Relaxed structures: Cmc21 Bi2GeO5(100) on P-43m Cu3TaS4(100)

2 cells of Bi2GeO5(100) on 2 of Cu3TaS4(100), with [011] along [011]; the film is strained by +1.7% and −0.7% in the plane and −0.1% along its normal. The learned potential PET-MAD placed the film on the substrate, for up to three pairs of terminations. DFT then relaxed up to 6 Å on each side of the interface, with the rest of the substrate held and the rest of the film rigid, and the same atoms of each slab alone.

The interface (24 Bi, 24 Cu, 12 Ge, 60 O, 32 S and 8 Ta atoms), relaxed in r2SCAN+rVV10:
160
Lattice="5.4481 5.4481 0 -5.4481 5.4481 0 0 0 60.48" pbc="T T F"
Cu 2.723 2.725 7.591
S -1.34 4.108 8.749
S 1.344 6.791 8.745
S 1.382 1.383 8.754
S -1.38 9.514 8.752
Ta -2.722 2.724 9.933
Ta 2.726 2.725 10.124
Cu 0.003 2.796 10.084
Cu 2.644 5.447 10.084
Cu -2.652 5.451 10.082
Cu 0 8.092 10.085
S 4.034 6.858 11.327
S 1.412 9.481 11.329
S 1.392 4.053 11.443
S -1.396 6.84 11.444
Cu 2.724 8.171 12.736
Cu 2.723 2.724 12.814
S 1.391 1.391 14.162
S -1.391 4.057 14.162
S 4.057 4.057 14.162
S 1.391 6.839 14.162
Ta -2.724 2.724 15.495
Cu 0 2.724 15.495
Ta 2.724 2.724 15.495
Cu -2.724 5.448 15.495
Cu 2.724 5.448 15.495
Cu 0 8.172 15.495
S -1.391 1.391 16.829
S -4.057 4.057 16.829
S 1.391 4.057 16.829
S -1.391 6.839 16.829
Cu -2.724 2.724 18.219
Cu 2.724 2.724 18.219
S 1.391 1.391 19.61
S -1.391 4.057 19.61
S 4.057 4.057 19.61
S 1.391 6.839 19.61
Ta -2.724 2.724 20.943
Cu 0 2.724 20.943
Ta 2.724 2.724 20.943
Cu -2.724 5.448 20.943
Cu 2.724 5.448 20.943
Cu 0 8.172 20.943
S -1.391 1.391 22.277
S -4.057 4.057 22.277
S 1.391 4.057 22.277
S -1.391 6.839 22.277
Cu 2.708 8.15 23.626
Cu 2.735 2.742 23.712
S -1.397 4.066 24.962
S 1.392 6.798 25.006
S 1.427 1.429 25.091
S 4.023 4.043 25.139
Ta -2.727 2.729 26.297
Cu 0.004 2.797 26.308
Cu -2.666 5.458 26.338
Cu -0.009 8.095 26.346
Cu 2.687 5.454 26.428
Ta 2.715 2.723 26.522
S 1.369 9.522 27.592
S -1.339 1.44 27.655
S 1.282 4.121 27.696
S -1.336 6.776 27.703
Cu -2.513 2.923 28.857
O -3.662 7.063 30.141
O 3.293 4.391 30.201
O 1.901 7.157 30.269
O -2.343 4.263 30.363
Bi 1.468 3.592 30.709
Bi -1.967 6.288 30.978
Bi 3.553 6.23 31.145
Bi 1.388 8.962 31.309
O -2.494 8.163 32.442
O 1.983 5.414 32.489
O -3.456 5.48 32.533
O -2.596 2.703 32.723
O 0.08 2.133 33.371
O -0.634 4.866 33.36
O 0.103 7.56 33.355
O -0.6 10.281 33.373
Ge 0.796 5.931 33.637
Ge -1.331 8.652 33.615
Ge -1.284 3.253 33.715
Ge -4.667 5.977 33.672
O -4.122 5.842 35.313
O 1.343 5.822 35.282
O -1.855 8.533 35.269
O -1.769 3.149 35.379
Bi 1.285 3.482 36.281
Bi -1.749 6.214 36.284
Bi 3.699 6.214 36.284
Bi 1.285 8.93 36.281
O -2.9 4.717 37.543
O 2.548 4.717 37.543
O -3.024 7.441 37.547
O 2.424 7.441 37.547
O -0.301 1.992 37.585
O -0.177 4.718 37.587
O -0.301 7.44 37.585
O -0.177 10.166 37.587
Bi -1.439 3.484 38.849
Bi -4.472 6.209 38.846
Bi 0.976 6.209 38.846
Bi -1.439 8.932 38.849
O 0.69 2.986 39.962
O -1.182 5.735 39.955
O 4.266 5.735 39.955
O 0.69 8.434 39.962
Ge 1.47 3.284 41.48
O -3.444 4.993 41.484
O 2.004 4.993 41.484
Ge -1.952 6.007 41.481
Ge 3.496 6.007 41.481
O -2.49 7.72 41.482
O 2.958 7.72 41.482
Ge 1.47 8.732 41.48
O 0.69 2.985 42.998
O -1.176 5.729 43.003
O 4.273 5.729 43.003
O 0.69 8.433 42.998
Bi -1.439 3.482 44.112
Bi -4.473 6.214 44.114
Bi 0.975 6.214 44.114
Bi -1.439 8.93 44.112
O -0.301 1.993 45.378
O -2.901 4.718 45.417
O -0.176 4.717 45.373
O 2.547 4.718 45.417
O -3.025 7.44 45.415
O -0.3 7.441 45.378
O 2.423 7.44 45.415
O -0.176 10.165 45.373
Bi 1.286 3.484 46.679
Bi -1.748 6.209 46.677
Bi 3.7 6.209 46.677
Bi 1.286 8.932 46.679
O -1.849 3.068 47.686
O -4.082 5.79 47.687
O 1.367 5.79 47.687
O -1.849 8.516 47.686
Ge -1.279 3.211 49.323
Ge -4.654 5.935 49.322
Ge 0.794 5.935 49.322
Ge -1.279 8.659 49.323
O 0.135 2.124 49.586
O -0.621 4.848 49.59
O 4.827 4.848 49.59
O 0.135 7.572 49.586
O -2.479 2.735 50.475
O -3.459 5.46 50.48
O 1.989 5.46 50.48
O -2.479 8.183 50.475
Bi 1.48 3.486 51.947
Bi -1.962 6.21 51.942
Bi 3.486 6.21 51.942
Bi 1.48 8.935 51.947
O -2.37 4.388 52.859
O 3.079 4.388 52.859
O -3.559 7.109 52.858
O 1.889 7.109 52.858

The strained slab of Cmc21 Bi2GeO5(100) alone (24 Bi, 12 Ge and 60 O atoms), relaxed in r2SCAN+rVV10:
96
Lattice="5.4481 5.4481 0 -5.4481 5.4481 0 0 0 35.84" pbc="T T F"
O -2.352 4.391 6.582
O 3.095 4.391 6.581
O -3.58 7.115 6.579
O 1.867 7.116 6.579
Bi 1.469 3.513 7.457
Bi -1.956 6.238 7.459
Bi 3.491 6.238 7.459
Bi 1.469 8.962 7.458
O -2.507 2.754 8.959
O -3.433 5.479 8.954
O 2.015 5.478 8.954
O -2.506 8.203 8.958
O 0.111 2.142 9.803
O -0.602 4.867 9.803
O 4.846 4.867 9.803
O 0.112 7.59 9.803
Ge -1.289 3.245 10.086
Ge -4.647 5.969 10.086
Ge 0.801 5.968 10.086
Ge -1.289 8.693 10.086
O -1.831 3.118 11.733
O -4.104 5.844 11.732
O 1.344 5.844 11.731
O -1.831 8.566 11.732
Bi 1.284 3.503 12.72
Bi -1.75 6.236 12.723
Bi 3.698 6.236 12.723
Bi 1.284 8.951 12.72
O -0.302 2.014 14.023
O -2.901 4.738 13.981
O -0.178 4.74 14.025
O 2.547 4.738 13.981
O -3.025 7.462 13.986
O -0.302 7.462 14.023
O 2.423 7.462 13.986
O -0.178 10.188 14.025
Bi -1.439 3.505 15.287
Bi -4.473 6.23 15.284
Bi 0.975 6.23 15.284
Bi -1.439 8.953 15.287
O 0.689 3.007 16.4
O -1.183 5.756 16.393
O 4.265 5.756 16.393
O 0.689 8.455 16.4
Ge 1.469 3.305 17.918
O -3.445 5.015 17.922
O 2.003 5.014 17.922
Ge -1.953 6.029 17.919
Ge 3.495 6.029 17.919
O -2.491 7.741 17.92
O 2.957 7.741 17.92
Ge 1.469 8.753 17.918
O 0.689 3.006 19.436
O -1.176 5.751 19.441
O 4.272 5.751 19.441
O 0.689 8.454 19.436
Bi -1.44 3.503 20.55
Bi -1.44 8.951 20.55
Bi -4.474 6.236 20.553
Bi 0.974 6.236 20.553
O -0.301 2.014 21.816
O -0.177 4.738 21.811
O -0.301 7.462 21.816
O -0.177 10.187 21.811
O -2.902 4.739 21.855
O 2.546 4.739 21.855
O -3.026 7.462 21.853
O 2.422 7.462 21.853
Bi 1.285 3.505 23.118
Bi -1.749 6.23 23.115
Bi 3.699 6.23 23.115
Bi 1.285 8.953 23.118
O -1.85 3.09 24.124
O -4.082 5.812 24.125
O 1.366 5.812 24.125
O -1.85 8.537 24.124
Ge -1.28 3.233 25.761
Ge -4.655 5.956 25.76
Ge 0.793 5.956 25.76
Ge -1.28 8.681 25.761
O 0.134 2.146 26.024
O -0.622 4.869 26.028
O 4.826 4.869 26.028
O 0.134 7.594 26.024
O -2.48 2.756 26.913
O -3.46 5.481 26.918
O 1.988 5.481 26.918
O -2.48 8.204 26.913
Bi 1.479 3.508 28.385
Bi -1.963 6.232 28.38
Bi 3.485 6.231 28.38
Bi 1.479 8.956 28.385
O -2.37 4.409 29.297
O 3.078 4.409 29.297
O -3.56 7.13 29.296
O 1.888 7.13 29.296
